Relaxed structures from a DFT study of Sb on N's site in free-standing monolayer h-BN

They can include metastable forms and reference structures, such as a clean host or a free molecule. Learned potentials proposed many of the starting structures, and made any amorphous part.

A slab (B81N80Sb, charge -1, net moment 1 μB), relaxed in HSE06:
162
Lattice="22.4557 0 0 -11.2278 19.4472 0 0 0 16" pbc="T T F"
Sb 0 1.408 6.662
B 1.327 2.197 8.298
B 21.129 2.197 8.297
B 11.228 19.351 8.334
N 2.512 1.436 8.716
N 19.944 1.436 8.715
N -1.255 3.613 8.682
N 1.255 3.613 8.682
B 0 4.318 8.749
N -9.971 18.712 8.748
N 9.972 18.712 8.747
B 2.493 -0.001 8.814
B 19.963 0 8.812
B 3.732 2.151 8.932
B 18.724 2.152 8.932
B -2.482 4.316 8.902
B 2.482 4.316 8.9
N 3.742 3.601 8.955
N 18.714 3.601 8.957
N -2.492 5.761 9.038
N 0 5.762 8.952
N 2.492 5.761 9.033
B -1.242 6.476 9.043
B 1.242 6.476 9.04
N 11.228 16.568 9.032
B -9.979 17.301 8.984
B 9.979 17.301 8.982
N -7.486 18.727 9.039
N 7.486 18.727 9.035
B 4.981 0 9.119
B 17.475 -0.001 9.114
N 4.987 1.439 9.093
N 17.469 1.439 9.091
N 6.234 3.6 9.144
N 16.222 3.6 9.147
B 4.978 4.315 9.073
B 17.478 4.315 9.078
N 4.987 5.761 9.117
N 17.469 5.76 9.125
B -3.734 6.476 9.117
B 3.734 6.476 9.109
N -1.246 7.922 9.144
N 1.246 7.922 9.141
N -8.733 16.571 9.134
N 8.733 16.571 9.13
B -7.489 17.295 9.137
B 7.489 17.295 9.131
B 14.977 0 9.25
N 7.482 1.44 9.234
N 14.974 1.44 9.232
B 6.227 2.158 9.161
B 16.229 2.157 9.16
N 8.73 3.601 9.233
N 13.726 3.601 9.234
B 7.478 4.318 9.19
B 9.978 4.32 9.24
B 12.478 4.32 9.242
B 14.978 4.318 9.194
N 7.483 5.761 9.189
N 9.979 5.762 9.227
N 12.477 5.762 9.23
N 14.973 5.761 9.196
B 6.231 6.479 9.17
B 8.729 6.481 9.212
B 11.228 6.482 9.229
B 13.727 6.481 9.219
B 16.225 6.478 9.178
N -3.74 7.921 9.181
N 3.74 7.921 9.172
N 6.235 7.922 9.2
N 8.732 7.923 9.22
N 11.228 7.924 9.23
N 13.724 7.923 9.227
N 16.221 7.922 9.211
B -4.985 8.64 9.215
B -2.491 8.639 9.191
B 0 8.64 9.173
B 2.491 8.639 9.186
B 4.986 8.641 9.206
B 7.482 8.643 9.221
B 9.979 8.644 9.229
B 12.477 8.644 9.233
B 14.974 8.643 9.229
N -2.494 10.083 9.247
N 0 10.084 9.239
N 2.494 10.083 9.242
N 4.989 10.084 9.245
N 7.484 10.085 9.242
N 9.98 10.085 9.238
N 12.476 10.085 9.24
N 14.972 10.085 9.248
B 8.732 10.808 9.246
B 11.228 10.809 9.24
B 13.724 10.808 9.249
N 11.228 12.248 9.239
B 9.981 12.974 9.235
B 12.475 12.974 9.236
N 9.981 14.411 9.203
N 12.475 14.411 9.205
B -8.735 15.138 9.204
B 8.735 15.138 9.201
B 11.228 15.141 9.15
N -6.239 16.569 9.237
N 6.238 16.569 9.227
B 4.994 17.289 9.246
N -4.993 18.727 9.225
N 4.993 18.727 9.217
B 7.479 0 9.256
B 9.978 0 9.303
B 12.477 0 9.3
N 9.979 1.441 9.287
N 12.477 1.441 9.286
B 8.727 2.159 9.253
B 11.228 2.16 9.279
B 13.728 2.159 9.253
N 11.228 3.601 9.258
N -4.989 10.083 9.252
B -6.236 10.805 9.262
B -3.741 10.803 9.269
B -1.247 10.802 9.266
B 1.247 10.802 9.263
B 3.741 10.803 9.263
B 6.236 10.805 9.256
N -6.237 12.246 9.284
N -3.742 12.245 9.303
N -1.247 12.244 9.308
N 1.247 12.244 9.306
N 3.742 12.245 9.298
N 6.238 12.246 9.279
N 8.733 12.248 9.254
N 13.723 12.248 9.257
B -7.486 12.971 9.27
B -4.99 12.967 9.301
B -2.495 12.965 9.317
B 0 12.964 9.32
B 2.495 12.965 9.313
B 4.99 12.967 9.295
B 7.486 12.971 9.265
N -7.486 14.409 9.261
N -4.991 14.407 9.309
N -2.495 14.406 9.334
N 0 14.406 9.338
N 2.495 14.406 9.328
N 4.991 14.407 9.301
N 7.486 14.409 9.256
B -6.24 15.132 9.272
B -3.744 15.128 9.318
B -1.248 15.126 9.335
B 1.248 15.126 9.332
B 3.744 15.128 9.309
B 6.24 15.132 9.264
N -3.743 16.567 9.304
N -1.248 16.567 9.328
N 1.248 16.567 9.324
N 3.743 16.567 9.293
B -4.994 17.29 9.256
B -2.497 17.288 9.311
B 0 17.287 9.323
B 2.497 17.288 9.304
N -2.497 18.728 9.299
N 0 18.728 9.315
N 2.497 18.727 9.293

A slab (B81N80Sb, charge -2), relaxed in r2SCAN+rVV10:
162
Lattice="22.4948 0 0 -11.2474 19.4811 0 0 0 16" pbc="T T F"
Sb 0 1.443 6.655
B 1.417 2.261 8.164
B 21.079 2.261 8.163
B 11.248 19.289 8.164
N 2.538 1.451 8.592
N 19.957 1.451 8.591
N -1.276 3.637 8.592
N 1.276 3.637 8.592
N -9.985 18.722 8.592
N 9.985 18.722 8.591
B 0 4.337 8.666
B -8.741 19.477 8.666
B 8.741 19.477 8.665
B 3.762 2.165 8.883
B 18.733 2.165 8.882
B -2.506 4.34 8.883
B 2.506 4.34 8.883
N 0 5.765 8.924
B -9.991 17.305 8.883
B 9.992 17.305 8.882
N -7.504 18.763 8.924
N 7.504 18.763 8.923
B 4.994 0 9.039
B 17.501 0 9.038
N 5.001 1.443 9.047
N 17.494 1.443 9.046
N 3.755 3.611 8.953
N 18.74 3.611 8.953
N -2.5 5.774 9.047
N 2.501 5.774 9.047
B -1.247 6.489 9.04
B 1.248 6.489 9.04
N -8.747 16.593 9.047
N 8.747 16.593 9.046
N 11.248 16.588 8.953
B -7.501 17.321 9.04
B 7.501 17.321 9.038
B 4.997 4.328 9.111
B 17.498 4.328 9.111
B 11.248 15.154 9.111
N 6.253 16.599 9.149
N 5.004 18.761 9.149
B 7.494 0 9.212
B 15.001 0 9.211
N 7.496 1.443 9.222
N 14.999 1.443 9.221
B 6.247 2.164 9.156
B 16.248 2.164 9.155
N 6.247 3.607 9.181
N 16.248 3.607 9.18
N 4.998 5.771 9.181
N 17.498 5.771 9.181
B -3.748 6.493 9.156
B 3.748 6.493 9.156
N -3.748 7.935 9.223
N -1.248 7.931 9.151
N 1.248 7.932 9.151
N 3.748 7.935 9.222
B -2.497 8.654 9.213
B 0 8.655 9.178
B 2.497 8.655 9.212
N 0 10.098 9.241
N -7.499 14.432 9.223
N 7.499 14.432 9.221
N 9.998 14.432 9.18
N 12.497 14.432 9.181
B -8.748 15.154 9.156
B -6.25 15.156 9.213
B 6.251 15.156 9.211
B 8.748 15.154 9.155
N -6.252 16.599 9.151
N -3.752 16.597 9.241
N 3.752 16.597 9.239
B -5.002 17.318 9.178
B 5.002 17.318 9.176
N -5.004 18.761 9.15
B 9.996 0 9.283
B 12.499 0 9.283
N 9.997 1.443 9.292
N 12.498 1.443 9.292
B 8.746 2.164 9.27
B 11.248 2.164 9.304
B 13.749 2.164 9.27
N 8.746 3.607 9.287
N 11.248 3.607 9.318
N 13.749 3.607 9.287
B 7.496 4.328 9.254
B 9.997 4.328 9.315
B 12.498 4.328 9.316
B 15 4.328 9.254
N 7.497 5.771 9.281
N 9.997 5.772 9.33
N 12.498 5.772 9.33
N 14.999 5.771 9.282
B 6.246 6.492 9.254
B 8.747 6.493 9.318
B 11.248 6.493 9.339
B 13.749 6.493 9.318
B 16.249 6.492 9.255
N 6.247 7.936 9.287
N 8.747 7.936 9.33
N 11.248 7.937 9.345
N 13.748 7.936 9.331
N 16.248 7.936 9.289
B -4.997 8.657 9.272
B 4.997 8.657 9.271
B 7.497 8.658 9.316
B 9.997 8.659 9.339
B 12.498 8.659 9.339
B 14.998 8.658 9.317
N -4.998 10.101 9.294
N -2.498 10.098 9.261
N 2.499 10.098 9.26
N 4.998 10.101 9.292
N 7.498 10.102 9.318
N 9.998 10.102 9.33
N 12.498 10.102 9.331
N 14.997 10.102 9.32
B -6.248 10.823 9.306
B -3.748 10.822 9.285
B -1.249 10.821 9.264
B 1.249 10.821 9.263
B 3.748 10.822 9.283
B 6.248 10.823 9.304
B 8.748 10.824 9.315
B 11.248 10.825 9.318
B 13.747 10.824 9.317
N -6.249 12.267 9.294
N -3.749 12.266 9.292
N -1.25 12.265 9.286
N 1.25 12.265 9.285
N 3.75 12.266 9.29
N 6.249 12.267 9.292
N 8.748 12.268 9.287
N 11.248 12.268 9.282
N 13.747 12.268 9.289
B -7.498 12.99 9.272
B -4.999 12.989 9.285
B -2.499 12.987 9.289
B 0 12.987 9.289
B 2.5 12.987 9.288
B 5 12.989 9.283
B 7.499 12.99 9.27
B 9.998 12.99 9.254
B 12.497 12.99 9.255
N -5.001 14.433 9.261
N -2.5 14.431 9.286
N 0 14.43 9.294
N 2.501 14.431 9.284
N 5.001 14.433 9.258
B -3.75 15.153 9.264
B -1.25 15.152 9.289
B 1.25 15.152 9.288
B 3.751 15.153 9.262
N -1.25 16.596 9.285
N 1.251 16.596 9.284
B -2.501 17.317 9.263
B 0 17.317 9.287
B 2.502 17.317 9.262
N -2.502 18.76 9.259
N 0 18.76 9.29
N 2.503 18.76 9.258

A slab (B81N80Sb, charge -2), relaxed in r2SCAN+rVV10:
162
Lattice="22.4948 0 0 -11.2474 19.4811 0 0 0 16" pbc="T T F"
Sb 0 1.443 6.668
B 1.422 2.264 8.165
B 21.073 2.264 8.166
B 11.247 19.282 8.166
N 2.539 1.452 8.593
N 19.955 1.452 8.594
N -1.278 3.638 8.593
N 1.278 3.638 8.592
N -9.986 18.72 8.594
N 9.985 18.72 8.593
B 0 4.337 8.668
B -8.741 19.477 8.67
B 8.741 19.477 8.669
B 3.763 2.166 8.89
B 18.731 2.166 8.89
B -2.508 4.341 8.889
B 2.508 4.341 8.888
N 0 5.764 8.927
B -9.992 17.303 8.89
B 9.991 17.303 8.89
N -7.506 18.764 8.931
N 7.505 18.764 8.93
B 4.993 0.001 9.047
B 17.501 0.001 9.046
N 3.755 3.612 8.96
N 18.739 3.612 8.96
B -1.248 6.489 9.043
B 1.248 6.489 9.043
N 11.247 16.588 8.961
B -7.502 17.321 9.047
B 7.501 17.321 9.046
N 5.001 1.444 9.055
N 17.493 1.444 9.054
B 4.998 4.329 9.117
B 17.497 4.329 9.117
N -2.501 5.774 9.052
N 2.501 5.774 9.052
B 11.247 15.153 9.119
N -8.747 16.593 9.055
N 8.747 16.593 9.054
B 7.493 0 9.216
B 15.001 0 9.214
N 7.496 1.443 9.225
N 14.998 1.443 9.224
B 6.247 2.165 9.162
B 16.247 2.164 9.161
N 6.247 3.608 9.186
N 16.247 3.608 9.184
N 4.997 5.772 9.184
N 17.497 5.772 9.183
B -3.749 6.493 9.159
B 3.748 6.493 9.159
N -3.748 7.935 9.221
N -1.248 7.931 9.151
N 1.248 7.931 9.152
N 3.748 7.935 9.221
B -2.497 8.655 9.211
B 0 8.655 9.177
B 2.497 8.655 9.211
N 0 10.098 9.235
N -7.499 14.433 9.225
N 7.499 14.433 9.224
N 9.998 14.432 9.186
N 12.497 14.432 9.186
B -8.749 15.153 9.162
B -6.251 15.156 9.215
B 6.251 15.156 9.214
B 8.748 15.153 9.161
N -6.253 16.6 9.156
N -3.753 16.597 9.24
N 3.752 16.597 9.238
N 6.253 16.6 9.155
B -5.002 17.319 9.182
B 5.002 17.319 9.181
N -5.005 18.762 9.156
N 5.005 18.762 9.155
B 9.996 0 9.281
B 12.498 0 9.28
N 9.996 1.443 9.29
N 12.498 1.443 9.289
B 8.746 2.164 9.27
B 11.247 2.164 9.3
B 13.748 2.164 9.269
N 8.746 3.607 9.285
N 11.247 3.607 9.312
N 13.748 3.607 9.284
B 7.496 4.328 9.254
B 9.996 4.329 9.309
B 12.498 4.329 9.309
B 14.999 4.328 9.253
N 7.496 5.772 9.278
N 9.997 5.772 9.32
N 12.497 5.772 9.32
N 14.998 5.772 9.276
B 6.246 6.493 9.253
B 8.746 6.493 9.31
B 11.247 6.494 9.327
B 13.748 6.493 9.309
B 16.248 6.493 9.252
N 6.247 7.936 9.282
N 8.747 7.937 9.32
N 11.247 7.937 9.332
N 13.747 7.937 9.319
N 16.247 7.936 9.282
B -4.998 8.657 9.267
B 4.997 8.657 9.267
B 7.497 8.658 9.307
B 9.997 8.659 9.327
B 12.497 8.659 9.327
B 14.997 8.658 9.307
N -4.998 10.101 9.286
N -2.499 10.099 9.254
N 2.498 10.099 9.254
N 4.998 10.101 9.286
N 7.497 10.102 9.31
N 9.997 10.102 9.32
N 12.497 10.102 9.32
N 14.997 10.102 9.31
B -6.248 10.824 9.298
B -3.748 10.822 9.277
B -1.249 10.821 9.256
B 1.249 10.821 9.256
B 3.748 10.822 9.277
B 6.248 10.824 9.297
B 8.747 10.824 9.308
B 11.247 10.825 9.31
B 13.747 10.824 9.308
N -6.249 12.267 9.288
N -3.75 12.266 9.284
N -1.25 12.265 9.277
N 1.249 12.265 9.276
N 3.749 12.266 9.283
N 6.249 12.267 9.287
N 8.748 12.268 9.284
N 11.247 12.268 9.278
N 13.746 12.268 9.284
B -7.499 12.99 9.269
B -5 12.989 9.279
B -2.5 12.988 9.281
B 0 12.987 9.28
B 2.499 12.988 9.28
B 4.999 12.989 9.278
B 7.498 12.99 9.268
B 9.998 12.99 9.254
B 12.497 12.99 9.254
N -5.001 14.433 9.257
N -2.501 14.431 9.279
N 0 14.431 9.285
N 2.5 14.431 9.278
N 5.001 14.433 9.256
B -3.751 15.154 9.26
B -1.251 15.153 9.282
B 1.25 15.153 9.281
B 3.751 15.154 9.259
N -1.251 16.596 9.28
N 1.25 16.596 9.279
B -2.502 17.318 9.26
B 0 17.317 9.283
B 2.501 17.318 9.26
N -2.503 18.761 9.259
N 0 18.76 9.287
N 2.502 18.761 9.258

A slab (B81N80Sb, charge -2), relaxed in HSE06:
162
Lattice="22.4557 0 0 -11.2278 19.4472 0 0 0 16" pbc="T T F"
Sb 0 1.427 6.66
B 1.428 2.26 8.135
B 21.028 2.26 8.135
B 11.228 19.236 8.151
N 2.539 1.449 8.566
N 19.917 1.449 8.567
N -1.278 3.632 8.554
N 1.279 3.632 8.554
B 0 4.329 8.626
N -9.968 18.683 8.58
N 9.968 18.683 8.581
B -8.725 19.441 8.65
B 8.726 19.441 8.651
B 3.761 2.162 8.865
B 18.696 2.162 8.865
N 3.75 3.605 8.933
N 18.706 3.605 8.933
B 2.506 4.335 8.853
B 19.95 4.335 8.853
N 0 5.753 8.879
B 9.974 17.27 8.887
B 12.482 17.27 8.887
N -7.493 18.731 8.912
N 7.493 18.731 8.912
B 4.986 0 9.026
B 17.47 0 9.026
N 4.994 1.441 9.033
N 17.462 1.441 9.033
N -2.497 5.765 9.011
N 2.498 5.765 9.012
B -1.246 6.478 8.996
B 1.247 6.478 8.996
N -8.731 16.562 9.05
N 8.732 16.562 9.05
N 11.228 16.558 8.965
B -7.488 17.289 9.033
B 7.488 17.289 9.033
B 6.238 2.161 9.144
B 16.218 2.161 9.143
B 4.991 4.322 9.094
B 17.465 4.322 9.093
B -3.743 6.483 9.125
B 3.743 6.482 9.126
N -1.246 7.917 9.104
N 1.246 7.917 9.105
B 0 8.64 9.131
B 11.228 15.125 9.125
N -6.242 16.57 9.141
N 6.242 16.57 9.141
N -4.996 18.728 9.138
N 4.996 18.728 9.138
B 7.481 0 9.201
B 14.975 0 9.2
N 7.484 1.44 9.212
N 14.972 1.44 9.211
N 6.237 3.601 9.168
N 16.219 3.601 9.168
B 7.484 4.321 9.244
B 14.972 4.321 9.243
N 4.99 5.761 9.159
N 17.466 5.761 9.158
B 6.236 6.481 9.237
B 16.22 6.481 9.236
N -3.741 7.921 9.187
N 3.742 7.921 9.188
B -4.989 8.642 9.243
B -2.493 8.639 9.171
B 2.493 8.639 9.171
B 4.989 8.642 9.243
N -2.494 10.08 9.216
N 0 10.08 9.191
N 2.494 10.08 9.217
B -3.741 10.803 9.248
B -1.247 10.802 9.217
B 1.247 10.802 9.217
B 3.742 10.803 9.248
N -1.247 12.243 9.242
N 1.248 12.243 9.242
B 0 12.964 9.248
N -7.486 14.407 9.22
N -4.992 14.407 9.24
N 4.992 14.407 9.239
N 7.486 14.407 9.219
N 9.981 14.406 9.192
N 12.475 14.406 9.192
B -8.732 15.125 9.161
B -6.24 15.129 9.203
B -3.744 15.127 9.24
B 3.744 15.127 9.238
B 6.24 15.129 9.202
B 8.733 15.125 9.161
N -3.745 16.568 9.222
N 3.746 16.568 9.221
B -4.993 17.288 9.165
B -2.497 17.287 9.244
B 2.497 17.287 9.243
B 4.993 17.288 9.165
N -2.498 18.727 9.245
N 2.499 18.727 9.245
B 9.979 0 9.27
B 12.477 0 9.27
N 9.98 1.44 9.283
N 12.477 1.44 9.282
B 8.732 2.16 9.261
B 11.228 2.16 9.295
B 13.724 2.16 9.261
N 8.731 3.601 9.279
N 11.228 3.601 9.311
N 13.725 3.601 9.278
B 9.98 4.321 9.308
B 12.476 4.321 9.308
N 7.484 5.761 9.269
N 9.98 5.761 9.323
N 12.476 5.761 9.323
N 14.972 5.761 9.268
B 8.732 6.482 9.309
B 11.228 6.482 9.332
B 13.724 6.482 9.308
N 6.236 7.922 9.268
N 8.732 7.922 9.322
N 11.228 7.923 9.34
N 13.724 7.922 9.321
N 16.22 7.922 9.267
B 7.484 8.643 9.302
B 9.98 8.643 9.334
B 12.476 8.643 9.334
B 14.972 8.643 9.302
N -4.989 10.083 9.264
N 4.989 10.083 9.264
N 7.485 10.084 9.307
N 9.98 10.084 9.329
N 12.476 10.084 9.329
N 14.971 10.084 9.307
B -6.237 10.804 9.285
B 6.237 10.804 9.285
B 8.733 10.805 9.312
B 11.228 10.805 9.32
B 13.724 10.805 9.312
N -6.237 12.245 9.277
N -3.742 12.244 9.258
N 3.743 12.244 9.257
N 6.238 12.245 9.276
N 8.733 12.246 9.288
N 11.228 12.246 9.289
N 13.723 12.246 9.288
B -7.485 12.966 9.265
B -4.99 12.966 9.261
B -2.495 12.964 9.252
B 2.495 12.964 9.251
B 4.991 12.966 9.26
B 7.485 12.966 9.265
B 9.981 12.966 9.262
B 12.475 12.966 9.262
N -2.496 14.406 9.254
N 0 14.405 9.259
N 2.496 14.406 9.253
B -1.248 15.126 9.258
B 1.248 15.126 9.258
N -1.248 16.567 9.261
N 1.249 16.567 9.261
B 0 17.286 9.267
N 0 18.727 9.276

A slab (B81N80Sb, charge +2), relaxed in HSE06:
162
Lattice="22.4557 0 0 -11.2278 19.4472 0 0 0 16" pbc="T T F"
Sb -0.046 1.412 6.773
B 1.481 2.295 8.156
N 2.568 1.478 8.523
N -1.215 3.552 8.506
N 1.316 3.645 8.522
N -10.007 18.78 8.508
B 2.536 0.039 8.568
B 21.032 2.164 8.596
B 0.054 4.337 8.565
B 11.143 19.293 8.597
B 19.938 4.321 8.663
N -2.487 5.74 8.693
N 0.013 5.743 8.725
B -1.242 6.48 8.739
N -8.747 16.585 8.695
B -7.484 17.293 8.743
B 12.464 17.268 8.665
N -7.495 18.748 8.729
B 3.806 2.192 8.838
N 18.717 3.589 8.828
B 2.553 4.36 8.836
B 18.708 6.479 8.796
N -3.739 7.91 8.826
N -1.243 7.906 8.82
B -2.495 8.639 8.837
N -7.494 14.415 8.828
B -6.242 15.128 8.841
B 13.717 15.123 8.797
N -6.25 16.579 8.824
N 11.219 16.576 8.829
B 5.006 0.013 8.882
N 19.929 1.416 8.941
N 3.773 3.619 8.931
B 17.451 4.325 8.915
N 17.469 5.755 8.868
B 1.266 6.489 8.877
B 16.213 6.484 8.939
N 1.251 7.915 8.947
N 16.22 7.919 8.921
B 0.004 8.641 8.907
B 17.464 8.64 8.876
N -4.99 10.079 8.883
N -2.495 10.074 8.883
N 14.971 10.084 8.942
B -3.744 10.801 8.888
B -1.249 10.8 8.94
B 16.216 10.803 8.901
N -6.242 12.247 8.883
N -3.747 12.242 8.907
N 13.721 12.248 8.921
B -4.993 12.965 8.89
B 12.474 12.96 8.939
B 14.967 12.965 8.877
N -4.999 14.41 8.885
N 12.471 14.412 8.868
B -3.747 15.127 8.943
B 11.223 15.112 8.915
B -4.99 17.291 8.913
N 9.944 18.712 8.943
N 5.01 1.449 8.966
B 18.66 2.164 8.975
N 16.221 3.601 9.037
N 2.512 5.775 8.963
N 14.974 5.762 9.027
N 13.727 7.924 9.04
B 14.97 8.644 8.969
N -0.001 10.074 8.963
N 12.479 10.087 9.039
B 1.247 10.801 9.045
B 13.723 10.803 8.969
N -1.252 12.239 8.98
N 11.23 12.248 9.025
B -2.499 12.963 8.954
B -0.004 12.961 9.049
N -2.502 14.405 8.982
N 9.981 14.408 9.035
N -3.752 16.57 8.969
B 9.957 17.239 8.976
N -4.995 18.734 8.953
B 8.677 19.415 9.027
B 7.49 0.005 9.063
N 7.492 1.443 9.126
N 17.453 1.438 9.107
B 6.262 2.172 9.092
B 16.195 2.165 9.11
N 6.252 3.608 9.148
N 13.726 3.604 9.146
B 5.022 4.34 9.09
B 14.965 4.326 9.073
N 5.003 5.771 9.146
N 12.481 5.765 9.145
B 3.764 6.499 9.087
B 13.723 6.486 9.073
N 3.748 7.928 9.12
N 11.235 7.927 9.147
B 2.501 8.645 9.056
B 12.478 8.645 9.078
N 2.494 10.079 9.089
N 9.986 10.087 9.142
B 11.231 10.803 9.071
N 1.243 12.239 9.082
N 8.736 12.246 9.143
B 2.49 12.96 9.143
B 9.981 12.958 9.07
N -0.007 14.402 9.084
B -1.253 15.124 9.051
B 1.24 15.121 9.145
B 8.725 15.104 9.109
N -1.255 16.565 9.086
N 8.724 16.556 9.107
B -2.499 17.287 9.051
B -0.007 17.285 9.148
N -2.5 18.728 9.096
B 9.979 0.001 9.159
B 12.467 0 9.202
B 14.954 0 9.209
N 9.982 1.442 9.192
N 12.474 1.441 9.203
N 14.965 1.441 9.175
B 8.743 2.166 9.185
B 11.228 2.164 9.205
B 13.714 2.165 9.178
N 8.741 3.605 9.218
N 11.233 3.604 9.207
B 7.502 4.331 9.207
B 9.989 4.327 9.22
B 12.477 4.327 9.17
N 7.495 5.768 9.227
N 9.988 5.767 9.217
B 6.254 6.493 9.204
B 8.744 6.489 9.226
B 11.234 6.487 9.174
N 6.245 7.929 9.213
N 8.741 7.928 9.215
B 4.999 8.649 9.179
B 7.495 8.648 9.216
B 9.988 8.646 9.172
N 4.992 10.085 9.185
N 7.49 10.087 9.202
B 3.743 10.802 9.152
B 6.241 10.803 9.199
B 8.738 10.803 9.166
N 3.739 12.241 9.17
N 6.238 12.243 9.198
B 4.986 12.958 9.197
B 7.484 12.955 9.174
N 2.489 14.401 9.171
N 4.986 14.401 9.212
N 7.483 14.4 9.172
B 3.734 15.119 9.207
B 6.229 15.112 9.206
N 1.241 16.563 9.173
N 3.736 16.563 9.223
N 6.231 16.559 9.217
B 2.485 17.283 9.209
B 4.976 17.278 9.227
B 7.466 17.264 9.171
N -0.005 18.726 9.176
N 2.489 18.726 9.215
N 4.981 18.725 9.218
N 7.468 18.717 9.151
B 6.208 19.442 9.171

A slab (B81N80Sb, charge +2, net moment 2 μB), relaxed in HSE06:
162
Lattice="22.4557 0 0 -11.2278 19.4472 0 0 0 16" pbc="T T F"
Sb -0.007 1.438 6.676
B 11.231 19.2 8.148
B 1.374 2.289 8.377
B 21.081 2.294 8.367
N 2.489 1.44 8.584
N 19.966 1.442 8.581
N -9.971 18.661 8.561
N 9.974 18.663 8.557
B -8.736 19.415 8.638
B 8.738 19.418 8.634
N -1.257 3.646 8.719
N 1.255 3.643 8.717
B 3.755 2.168 8.813
B 18.701 2.169 8.812
B -0.002 4.368 8.798
N 7.502 18.727 8.849
B 17.473 -0.002 8.924
N 4.982 1.441 8.913
N 17.473 1.442 8.912
N 3.74 3.604 8.914
N 18.714 3.605 8.917
B 2.516 4.354 8.916
B 19.938 4.355 8.919
B 9.977 17.244 8.875
B 12.481 17.242 8.878
N -7.501 18.726 8.854
B -6.244 19.445 8.928
B 6.237 2.162 9.017
B 16.218 2.162 9.017
B 4.995 4.325 9.045
B 17.46 4.326 9.05
N 0 5.775 9.003
N 11.228 16.542 8.961
N -8.731 16.552 9.034
N 8.732 16.554 9.028
B -7.489 17.279 8.99
B 7.49 17.28 8.983
N -5.001 18.729 9.026
N 5.002 18.73 9.021
B 7.48 0.002 9.066
B 9.98 0 9.122
B 12.476 0 9.121
B 14.977 0.002 9.063
N 7.479 1.441 9.064
N 9.978 1.441 9.126
N 12.478 1.441 9.126
N 14.977 1.441 9.064
B 8.73 2.16 9.113
B 11.228 2.161 9.142
B 13.726 2.16 9.114
N 6.234 3.601 9.065
N 8.731 3.6 9.145
N 13.725 3.6 9.148
N 16.221 3.601 9.068
B 7.485 4.322 9.138
B 14.97 4.323 9.143
N -2.499 5.775 9.071
N 2.498 5.773 9.064
N 4.989 5.761 9.135
N 17.466 5.762 9.144
B -1.252 6.498 9.091
B 1.251 6.497 9.087
B 3.75 6.493 9.146
B 11.228 15.109 9.132
N -6.244 16.568 9.089
N -3.748 16.57 9.142
N 3.748 16.57 9.136
N 6.245 16.569 9.081
B -4.993 17.286 9.084
B -2.499 17.288 9.139
B 2.5 17.288 9.135
B 4.994 17.287 9.077
N -2.5 18.729 9.109
N 0 18.729 9.133
N 2.5 18.729 9.106
N 11.228 3.6 9.172
B 9.981 4.318 9.184
B 12.474 4.319 9.186
N 7.484 5.759 9.194
N 9.98 5.759 9.228
N 12.476 5.759 9.231
N 14.972 5.76 9.202
B -3.75 6.494 9.155
B 6.24 6.481 9.198
B 8.731 6.479 9.237
B 13.724 6.479 9.244
B 16.215 6.482 9.208
N -3.744 7.926 9.23
N -1.248 7.928 9.19
N 1.248 7.927 9.185
N 3.744 7.925 9.218
B -2.498 8.648 9.236
B 2.498 8.648 9.226
B 0 8.652 9.213
N -7.485 14.403 9.219
N -4.992 14.409 9.223
N -2.497 14.41 9.226
N 0 14.41 9.224
N 2.497 14.41 9.218
N 4.993 14.409 9.211
N 7.486 14.403 9.208
N 9.98 14.398 9.199
N 12.476 14.398 9.203
B -6.241 15.126 9.181
B -3.745 15.13 9.198
B -1.247 15.128 9.207
B 1.247 15.129 9.203
B 3.746 15.13 9.189
B 6.242 15.126 9.17
B 8.731 15.114 9.154
B 13.725 15.113 9.161
N -1.249 16.57 9.169
N 1.25 16.57 9.166
B 0 17.29 9.155
B 11.228 6.481 9.254
N 6.237 7.921 9.252
N 8.732 7.919 9.279
N 11.228 7.919 9.293
N 13.723 7.92 9.288
N 16.218 7.922 9.265
B -4.992 8.645 9.269
B 4.992 8.645 9.255
B 7.485 8.643 9.282
B 9.982 8.638 9.301
B 12.474 8.639 9.306
B 14.971 8.643 9.294
N -4.99 10.085 9.296
N -2.495 10.087 9.272
N 0 10.087 9.256
N 2.496 10.087 9.262
N 4.99 10.085 9.281
N 7.485 10.081 9.303
N 9.98 10.08 9.318
N 12.476 10.08 9.324
N 14.971 10.082 9.317
B -6.24 10.803 9.307
B -3.743 10.809 9.287
B -1.247 10.808 9.268
B 1.247 10.808 9.262
B 3.744 10.809 9.273
B 6.239 10.803 9.292
B 8.731 10.8 9.31
B 11.228 10.801 9.319
B 13.725 10.8 9.32
N -6.238 12.245 9.294
N -3.743 12.248 9.28
N -1.248 12.249 9.266
N 1.248 12.249 9.261
N 3.744 12.248 9.267
N 6.238 12.245 9.279
N 8.732 12.241 9.293
N 11.228 12.24 9.3
N 13.724 12.241 9.303
B -7.485 12.963 9.278
B -4.99 12.967 9.27
B -2.497 12.968 9.26
B 0 12.971 9.252
B 2.498 12.968 9.251
B 4.99 12.967 9.256
B 7.485 12.963 9.265
B 9.981 12.958 9.271
B 12.474 12.958 9.276
